Relaxed structures from a DFT study of Ru at the Σ3 (111)[1-10] symmetric tilt grain boundary in fcc Rh

They can include metastable forms and reference structures, such as a clean host or a free molecule. Learned potentials proposed many of the starting structures, and made any amorphous part.

A periodic cell (Rh143Ru), relaxed in r2SCAN with the first 12 atoms held:
144
Lattice="8.0623 4.6548 0 -8.0623 4.6548 0 0 0 26.3366" pbc="T T T"
Rh -0.672 1.163 0
Rh 2.016 1.164 0
Rh -4.703 3.491 0
Rh -2.016 3.491 0
Rh 0.672 3.491 0
Rh 3.359 3.491 0
Rh 6.047 3.491 0
Rh -3.359 5.818 0
Rh -0.672 5.818 0
Rh 2.016 5.818 0
Rh 4.703 5.818 0
Rh 0.672 8.146 0
Rh 0.674 0.391 2.2
Rh -3.358 2.719 2.2
Rh -0.67 2.719 2.2
Rh 2.018 2.719 2.2
Rh 4.705 2.719 2.201
Rh -4.701 5.046 2.201
Rh -2.014 5.046 2.201
Rh 0.673 5.046 2.2
Rh 3.361 5.046 2.2
Rh 6.048 5.046 2.2
Rh -0.67 7.373 2.2
Rh 2.017 7.373 2.2
Rh -2.013 1.946 4.388
Rh 0.675 1.945 4.387
Rh 3.362 1.946 4.389
Rh -6.045 4.273 4.39
Rh -3.356 4.273 4.389
Rh -0.668 4.273 4.39
Rh 2.019 4.273 4.387
Rh 4.706 4.274 4.39
Rh 7.393 4.273 4.387
Rh -2.013 6.6 4.389
Rh 0.675 6.6 4.387
Rh 3.362 6.601 4.387
Rh -0.667 1.173 6.585
Rh 2.022 1.173 6.586
Rh -4.697 3.501 6.586
Rh -2.011 3.501 6.585
Rh 0.675 3.501 6.582
Rh 3.364 3.499 6.585
Rh 6.052 3.499 6.586
Rh -3.354 5.827 6.587
Rh -0.667 5.828 6.586
Rh 2.021 5.828 6.585
Rh 4.708 5.825 6.582
Rh 0.679 8.156 6.582
Rh 0.679 0.4 8.782
Rh -3.353 2.724 8.777
Rh -0.665 2.727 8.781
Rh 2.02 2.728 8.777
Rh 4.709 2.726 8.785
Rh -4.696 5.054 8.785
Rh -2.01 5.054 8.785
Rh 0.678 5.055 8.782
Rh 3.366 5.054 8.781
Rh 6.054 5.054 8.782
Rh -0.663 7.383 8.777
Rh 2.023 7.382 8.781
Rh -2.009 1.954 10.969
Rh 0.68 1.951 10.969
Rh -6.046 4.276 10.967
Rh -3.353 4.289 10.987
Rh -0.661 4.276 10.966
Rh 2.024 4.278 10.969
Rh 4.709 4.285 10.966
Rh 7.395 4.278 10.97
Rh -4.688 6.601 10.987
Rh -2.019 6.601 10.987
Rh 0.676 6.605 10.969
Rh 3.366 6.608 10.969
Rh -0.666 1.176 13.168
Rh 2.03 1.175 13.168
Rh -4.694 3.512 13.168
Rh -2.015 3.511 13.168
Rh 0.679 3.502 13.168
Rh 3.37 3.495 13.168
Rh 6.046 3.494 13.168
Ru -3.355 5.829 13.168
Rh -0.676 5.829 13.168
Rh 2.021 5.83 13.168
Rh 4.708 5.832 13.168
Rh 0.676 8.157 13.168
Rh -3.352 4.29 15.349
Rh -4.687 6.602 15.349
Rh -2.018 6.601 15.349
Rh -2.009 1.954 15.367
Rh 0.681 1.951 15.367
Rh -6.045 4.276 15.37
Rh -0.66 4.276 15.37
Rh 2.024 4.278 15.367
Rh 4.71 4.285 15.37
Rh 7.396 4.278 15.367
Rh 0.677 6.606 15.367
Rh 3.366 6.609 15.367
Rh 0.679 0.4 17.555
Rh -3.353 2.724 17.56
Rh -0.666 2.727 17.555
Rh 2.019 2.728 17.56
Rh 4.709 2.726 17.551
Rh -4.697 5.054 17.552
Rh -2.01 5.054 17.552
Rh 0.678 5.055 17.555
Rh 3.366 5.053 17.555
Rh 6.053 5.053 17.555
Rh -0.664 7.382 17.56
Rh 2.022 7.382 17.555
Rh -3.354 5.828 19.749
Rh -0.666 1.174 19.752
Rh 2.022 1.174 19.751
Rh -4.696 3.502 19.751
Rh -2.011 3.502 19.751
Rh 0.676 3.502 19.754
Rh 3.365 3.5 19.751
Rh 6.052 3.5 19.751
Rh -0.667 5.829 19.751
Rh 2.021 5.828 19.752
Rh 4.708 5.826 19.754
Rh 0.68 8.157 19.754
Rh -2.011 1.947 21.949
Rh 0.677 1.947 21.949
Rh 3.364 1.947 21.948
Rh -6.043 4.274 21.947
Rh -3.355 4.274 21.948
Rh -0.667 4.274 21.947
Rh 2.02 4.274 21.949
Rh 4.707 4.275 21.947
Rh 7.394 4.274 21.949
Rh -2.011 6.602 21.947
Rh 0.676 6.601 21.949
Rh 3.364 6.602 21.949
Rh 0.673 0.391 24.136
Rh -3.358 2.719 24.136
Rh -0.67 2.719 24.136
Rh 2.017 2.719 24.136
Rh 4.705 2.719 24.135
Rh -4.702 5.046 24.135
Rh -2.014 5.046 24.135
Rh 0.673 5.046 24.136
Rh 3.361 5.046 24.136
Rh 6.048 5.046 24.136
Rh -0.671 7.373 24.136
Rh 2.017 7.374 24.136

A periodic cell (Rh143Ru), relaxed in r2SCAN with the first 12 atoms held:
144
Lattice="8.0623 4.6548 0 -8.0623 4.6548 0 0 0 26.3366" pbc="T T T"
Rh -0.672 1.163 0
Rh 2.016 1.164 0
Rh -4.703 3.491 0
Rh -2.016 3.491 0
Rh 0.672 3.491 0
Rh 3.359 3.491 0
Rh 6.047 3.491 0
Rh -3.359 5.818 0
Rh -0.672 5.818 0
Rh 2.016 5.818 0
Rh 4.703 5.818 0
Rh 0.672 8.146 0
Rh 0.673 0.391 2.2
Rh -3.358 2.718 2.2
Rh -0.67 2.718 2.2
Rh 2.017 2.718 2.2
Rh 4.705 2.718 2.201
Rh -4.702 5.045 2.201
Rh -2.014 5.046 2.201
Rh 0.674 5.046 2.201
Rh 3.361 5.046 2.2
Rh 6.048 5.046 2.202
Rh -0.671 7.373 2.201
Rh 2.017 7.373 2.2
Rh -2.013 1.944 4.386
Rh 0.674 1.945 4.389
Rh 3.362 1.946 4.388
Rh -6.044 4.273 4.386
Rh -3.356 4.273 4.388
Rh -0.67 4.273 4.388
Rh 2.017 4.274 4.386
Rh 4.705 4.272 4.388
Rh 7.393 4.272 4.388
Rh -2.013 6.6 4.39
Rh 0.674 6.6 4.388
Rh 3.362 6.6 4.389
Rh -0.668 1.172 6.585
Rh 2.02 1.173 6.585
Rh -4.698 3.5 6.585
Rh -2.012 3.496 6.579
Rh 0.675 3.5 6.585
Rh 3.36 3.502 6.58
Rh 6.051 3.499 6.588
Rh -3.355 5.828 6.588
Rh -0.669 5.828 6.588
Rh 2.019 5.827 6.585
Rh 4.707 5.826 6.585
Rh 0.679 8.156 6.58
Rh 0.676 0.398 8.782
Rh -3.354 2.727 8.782
Rh -0.666 2.728 8.783
Rh 2.022 2.725 8.782
Rh -4.702 5.051 8.78
Rh -2.01 5.062 8.794
Rh 0.682 5.051 8.779
Rh 3.366 5.053 8.783
Rh 6.052 5.059 8.779
Rh -3.346 7.376 8.794
Rh -0.674 7.376 8.794
Rh 2.02 7.38 8.782
Rh -2.011 1.951 10.967
Rh 0.677 1.951 10.969
Rh 3.379 1.951 10.968
Rh -6.042 4.278 10.967
Rh -3.347 4.291 10.968
Rh -0.675 4.291 10.969
Rh 2.02 4.278 10.967
Rh 4.715 4.264 10.969
Rh 7.388 4.265 10.969
Ru -2.012 6.604 10.976
Rh 0.662 6.605 10.969
Rh 3.364 6.605 10.969
Rh -0.668 1.174 13.167
Rh 2.019 1.175 13.166
Rh -4.699 3.502 13.166
Rh -2.012 3.498 13.171
Rh 0.675 3.501 13.166
Rh 3.359 3.504 13.171
Rh 6.05 3.501 13.157
Rh -3.355 5.829 13.157
Rh -0.668 5.829 13.157
Rh 2.019 5.829 13.167
Rh 4.706 5.829 13.166
Rh 0.679 8.159 13.171
Rh -2.01 1.949 15.369
Rh 0.678 1.951 15.368
Rh 3.366 1.952 15.367
Rh -6.039 4.279 15.369
Rh -3.352 4.278 15.367
Rh -0.667 4.279 15.368
Rh 2.02 4.279 15.369
Rh 4.708 4.277 15.368
Rh 7.397 4.277 15.367
Rh -2.01 6.606 15.367
Rh 0.677 6.607 15.367
Rh 3.365 6.606 15.368
Rh 0.678 0.399 17.557
Rh -3.354 2.725 17.556
Rh -0.667 2.725 17.556
Rh 2.02 2.726 17.556
Rh 4.708 2.726 17.555
Rh -4.697 5.053 17.555
Rh -2.011 5.053 17.555
Rh 0.677 5.053 17.555
Rh 3.364 5.053 17.557
Rh 6.052 5.052 17.555
Rh -0.667 7.38 17.555
Rh 2.021 7.381 17.557
Rh -0.667 1.173 19.752
Rh 2.02 1.173 19.752
Rh -4.698 3.5 19.752
Rh -2.011 3.5 19.752
Rh 0.676 3.5 19.752
Rh 3.364 3.5 19.752
Rh 6.051 3.5 19.752
Rh -3.354 5.827 19.751
Rh -0.667 5.827 19.752
Rh 2.02 5.827 19.752
Rh 4.707 5.827 19.752
Rh 0.676 8.155 19.752
Rh -2.012 1.946 21.948
Rh 0.676 1.946 21.949
Rh 3.363 1.946 21.948
Rh -6.043 4.274 21.948
Rh -3.356 4.274 21.948
Rh -0.668 4.274 21.948
Rh 2.019 4.274 21.948
Rh 4.707 4.274 21.948
Rh 7.394 4.273 21.948
Rh -2.012 6.601 21.948
Rh 0.676 6.601 21.948
Rh 3.363 6.601 21.949
Rh 0.673 0.391 24.136
Rh -3.358 2.719 24.136
Rh -0.671 2.719 24.136
Rh 2.017 2.718 24.136
Rh 4.704 2.718 24.136
Rh -4.702 5.046 24.136
Rh -2.014 5.046 24.136
Rh 0.673 5.045 24.136
Rh 3.36 5.046 24.136
Rh 6.048 5.046 24.136
Rh -0.671 7.373 24.136
Rh 2.016 7.373 24.136

A slab (Rh143Ru, net moment 4.2 μB), relaxed in r2SCAN with the first 12 atoms held:
144
Lattice="8.0623 4.6548 0 -8.0623 4.6548 0 0 0 37.06" pbc="T T F"
Rh -0.671 1.163 19.633
Rh -4.702 3.491 19.633
Rh -2.015 3.491 19.633
Rh 0.672 3.491 19.633
Rh 3.36 3.491 19.633
Rh 6.047 3.491 19.633
Rh -6.046 5.818 19.633
Rh -3.359 5.818 19.633
Rh -0.671 5.818 19.633
Rh 2.016 5.818 19.633
Rh 4.704 5.818 19.633
Rh 0.672 8.146 19.633
Rh -0.68 1.16 6.511
Rh 2.008 1.16 6.511
Rh -4.711 3.487 6.511
Rh -2.023 3.487 6.511
Rh 0.664 3.487 6.511
Rh 3.352 3.487 6.511
Rh 6.039 3.487 6.511
Rh -3.367 5.814 6.511
Rh -0.68 5.814 6.511
Rh 2.008 5.814 6.511
Rh 4.695 5.814 6.511
Rh 0.664 8.142 6.511
Rh -2.021 1.937 8.664
Rh 0.667 1.937 8.664
Rh 3.354 1.937 8.664
Rh -6.052 4.264 8.664
Rh -3.364 4.264 8.664
Rh -0.677 4.264 8.664
Rh 2.011 4.264 8.664
Rh 4.698 4.264 8.664
Rh 7.386 4.264 8.664
Rh -2.021 6.592 8.664
Rh 0.667 6.592 8.664
Rh 3.354 6.592 8.664
Rh 0.667 0.385 10.842
Rh -3.365 2.713 10.842
Rh -0.677 2.713 10.842
Rh 2.01 2.713 10.842
Rh 4.698 2.713 10.842
Rh -4.708 5.04 10.842
Rh -2.021 5.04 10.842
Rh 0.667 5.04 10.842
Rh 3.354 5.04 10.842
Rh 6.041 5.04 10.842
Rh -0.677 7.367 10.842
Rh 2.01 7.367 10.842
Rh -0.677 1.161 13.047
Rh 2.011 1.161 13.047
Rh -4.708 3.489 13.047
Rh -2.02 3.489 13.047
Rh 0.667 3.489 13.047
Rh 3.355 3.489 13.047
Rh 6.042 3.488 13.047
Rh -3.364 5.816 13.047
Rh -0.677 5.816 13.047
Rh 2.011 5.816 13.047
Rh 4.698 5.816 13.047
Rh 0.667 8.143 13.047
Rh -2.019 1.938 15.244
Rh 0.669 1.938 15.243
Rh 3.356 1.938 15.244
Rh -6.05 4.265 15.244
Rh -3.362 4.265 15.244
Rh -0.675 4.265 15.244
Rh 2.013 4.265 15.244
Rh 4.7 4.265 15.244
Rh 7.387 4.265 15.244
Rh -2.019 6.592 15.243
Rh 0.669 6.592 15.244
Rh 3.356 6.593 15.243
Rh 0.67 0.387 17.432
Rh -3.361 2.714 17.432
Rh -0.673 2.714 17.432
Rh 2.014 2.714 17.432
Rh 4.702 2.714 17.432
Rh -4.704 5.042 17.432
Rh -2.017 5.042 17.432
Rh 0.67 5.042 17.432
Rh 3.358 5.042 17.432
Rh 6.045 5.042 17.432
Rh -0.673 7.369 17.432
Rh 2.014 7.369 17.432
Rh -3.359 2.716 21.835
Rh -0.673 2.716 21.834
Rh 2.017 2.714 21.835
Rh -7.389 5.042 21.835
Rh -4.703 5.042 21.837
Rh -2.016 5.042 21.835
Rh 0.672 5.042 21.835
Rh 3.36 5.041 21.834
Rh 6.047 5.042 21.836
Rh -3.36 7.369 21.835
Rh -0.67 7.37 21.834
Rh 2.016 7.371 21.835
Rh -2.016 1.939 24.024
Rh 0.667 1.941 24.016
Rh -6.046 4.266 24.027
Rh -3.361 4.266 24.027
Rh -0.673 4.266 24.024
Rh 2.015 4.266 24.024
Rh 4.702 4.265 24.024
Rh -4.704 6.592 24.027
Rh -2.013 6.595 24.016
Rh 0.671 6.594 24.024
Rh 3.359 6.589 24.016
Rh -0.672 8.92 24.024
Rh -0.671 1.162 26.23
Rh -4.705 3.5 26.239
Rh -2.014 3.487 26.227
Rh 0.672 3.488 26.23
Rh 3.358 3.493 26.227
Rh -6.039 5.811 26.239
Rh -3.371 5.811 26.24
Rh -0.676 5.816 26.23
Rh 2.015 5.819 26.23
Rh 4.701 5.819 26.23
Rh -2.019 8.142 26.23
Rh 0.667 8.142 26.228
Rh -3.367 2.726 28.404
Rh -0.671 2.713 28.405
Rh 2.022 2.702 28.404
Rh -7.377 5.041 28.404
Ru -4.704 5.041 28.434
Rh -2.03 5.04 28.404
Rh 0.671 5.041 28.404
Rh 3.359 5.043 28.405
Rh 6.046 5.042 28.404
Rh -3.368 7.357 28.404
Rh -0.674 7.368 28.405
Rh 2.022 7.381 28.404
Rh -2.015 1.935 30.554
Rh 0.664 1.939 30.563
Rh -6.039 4.27 30.554
Rh -3.372 4.27 30.554
Rh -0.671 4.261 30.555
Rh 2.013 4.269 30.554
Rh 4.699 4.269 30.555
Rh -4.706 6.58 30.554
Rh -2.015 6.593 30.562
Rh 0.664 6.59 30.554
Rh 3.356 6.586 30.563
Rh -0.678 8.916 30.554

A slab (Rh143Ru, net moment 2.7 μB), relaxed in r2SCAN with the first 12 atoms held:
144
Lattice="8.0623 4.6548 0 -8.0623 4.6548 0 0 0 37.06" pbc="T T F"
Rh -0.671 1.163 19.633
Rh -4.702 3.491 19.633
Rh -2.015 3.491 19.633
Rh 0.672 3.491 19.633
Rh 3.36 3.491 19.633
Rh 6.047 3.491 19.633
Rh -6.046 5.818 19.633
Rh -3.359 5.818 19.633
Rh -0.671 5.818 19.633
Rh 2.016 5.818 19.633
Rh 4.704 5.818 19.633
Rh 0.672 8.146 19.633
Rh -0.678 1.16 6.507
Rh -4.701 3.504 6.504
Rh -2.029 3.503 6.504
Rh 0.668 3.486 6.509
Rh 3.363 3.472 6.504
Rh -6.034 5.813 6.504
Rh -0.697 5.812 6.504
Rh 2.01 5.815 6.507
Rh 4.697 5.816 6.509
Rh -2.033 8.126 6.504
Rh 0.664 8.141 6.508
Ru -3.365 5.815 6.575
Rh -3.363 4.266 8.648
Rh -4.705 6.59 8.648
Rh -2.021 6.59 8.648
Rh -2.018 1.938 8.662
Rh 0.669 1.935 8.662
Rh -6.057 4.26 8.66
Rh -0.668 4.26 8.66
Rh 2.014 4.265 8.662
Rh 4.699 4.272 8.66
Rh 7.386 4.265 8.662
Rh 0.668 6.59 8.662
Rh 3.355 6.593 8.662
Rh -3.363 2.709 10.846
Rh -0.677 2.713 10.84
Rh 2.009 2.714 10.846
Rh 4.699 2.712 10.837
Rh -7.393 5.04 10.84
Rh -4.707 5.04 10.837
Rh -2.02 5.04 10.837
Rh 0.667 5.04 10.84
Rh 3.356 5.039 10.84
Rh 6.043 5.039 10.84
Rh -0.674 7.368 10.845
Rh 2.013 7.368 10.84
Rh -0.676 1.161 13.046
Rh 2.012 1.162 13.044
Rh -4.706 3.488 13.044
Rh -2.02 3.488 13.044
Rh 3.355 3.488 13.044
Rh -3.363 5.816 13.044
Rh -0.675 5.816 13.044
Rh 2.012 5.816 13.046
Rh -2.019 8.143 13.044
Rh 0.671 8.145 13.05
Rh 0.666 3.49 13.05
Rh 4.699 5.813 13.05
Rh -2.018 1.938 15.244
Rh 0.67 1.938 15.244
Rh 3.357 1.937 15.242
Rh -6.049 4.265 15.242
Rh -3.362 4.265 15.242
Rh -0.674 4.265 15.242
Rh 2.014 4.265 15.244
Rh 4.701 4.265 15.242
Rh 7.388 4.265 15.244
Rh -2.018 6.592 15.242
Rh 0.67 6.592 15.244
Rh 3.357 6.593 15.244
Rh 0.671 0.387 17.432
Rh -3.36 2.715 17.432
Rh -0.673 2.714 17.432
Rh 2.015 2.714 17.432
Rh 4.702 2.715 17.431
Rh -4.704 5.041 17.43
Rh -2.016 5.042 17.431
Rh 0.671 5.042 17.432
Rh 3.359 5.042 17.432
Rh 6.046 5.042 17.432
Rh -0.673 7.369 17.432
Rh 2.015 7.369 17.432
Rh 0.672 0.387 21.835
Rh -3.359 2.715 21.835
Rh -0.672 2.715 21.835
Rh 2.016 2.715 21.835
Rh 4.703 2.715 21.835
Rh -4.703 5.042 21.835
Rh -2.015 5.042 21.835
Rh 0.672 5.042 21.835
Rh 3.36 5.042 21.835
Rh 6.047 5.042 21.835
Rh -0.672 7.37 21.835
Rh 2.016 7.37 21.835
Rh -2.016 1.939 24.023
Rh 0.671 1.939 24.023
Rh 3.359 1.939 24.023
Rh -6.047 4.266 24.023
Rh -3.36 4.266 24.023
Rh -0.672 4.266 24.023
Rh 2.015 4.266 24.023
Rh 4.702 4.266 24.023
Rh 7.39 4.266 24.023
Rh -2.016 6.593 24.023
Rh 0.671 6.593 24.023
Rh 3.359 6.593 24.023
Rh -0.674 1.162 26.23
Rh 2.014 1.162 26.23
Rh -4.705 3.489 26.23
Rh -2.017 3.489 26.23
Rh 0.67 3.489 26.23
Rh 3.358 3.489 26.23
Rh 6.045 3.489 26.23
Rh -3.361 5.817 26.23
Rh -0.674 5.817 26.23
Rh 2.014 5.817 26.23
Rh 4.701 5.817 26.23
Rh 0.67 8.144 26.23
Rh 0.671 0.387 28.408
Rh -3.36 2.714 28.408
Rh -0.673 2.714 28.408
Rh 2.015 2.714 28.408
Rh 4.702 2.714 28.408
Rh -4.704 5.041 28.408
Rh -2.017 5.041 28.408
Rh 0.671 5.042 28.408
Rh 3.358 5.041 28.408
Rh 6.046 5.041 28.408
Rh -0.673 7.369 28.408
Rh 2.015 7.369 28.408
Rh -2.019 1.937 30.561
Rh 0.669 1.937 30.561
Rh 3.356 1.937 30.561
Rh -6.05 4.264 30.561
Rh -3.363 4.264 30.561
Rh -0.675 4.264 30.561
Rh 2.012 4.264 30.561
Rh 4.7 4.264 30.561
Rh 7.387 4.264 30.561
Rh -2.019 6.592 30.561
Rh 0.669 6.592 30.561
Rh 3.356 6.592 30.561
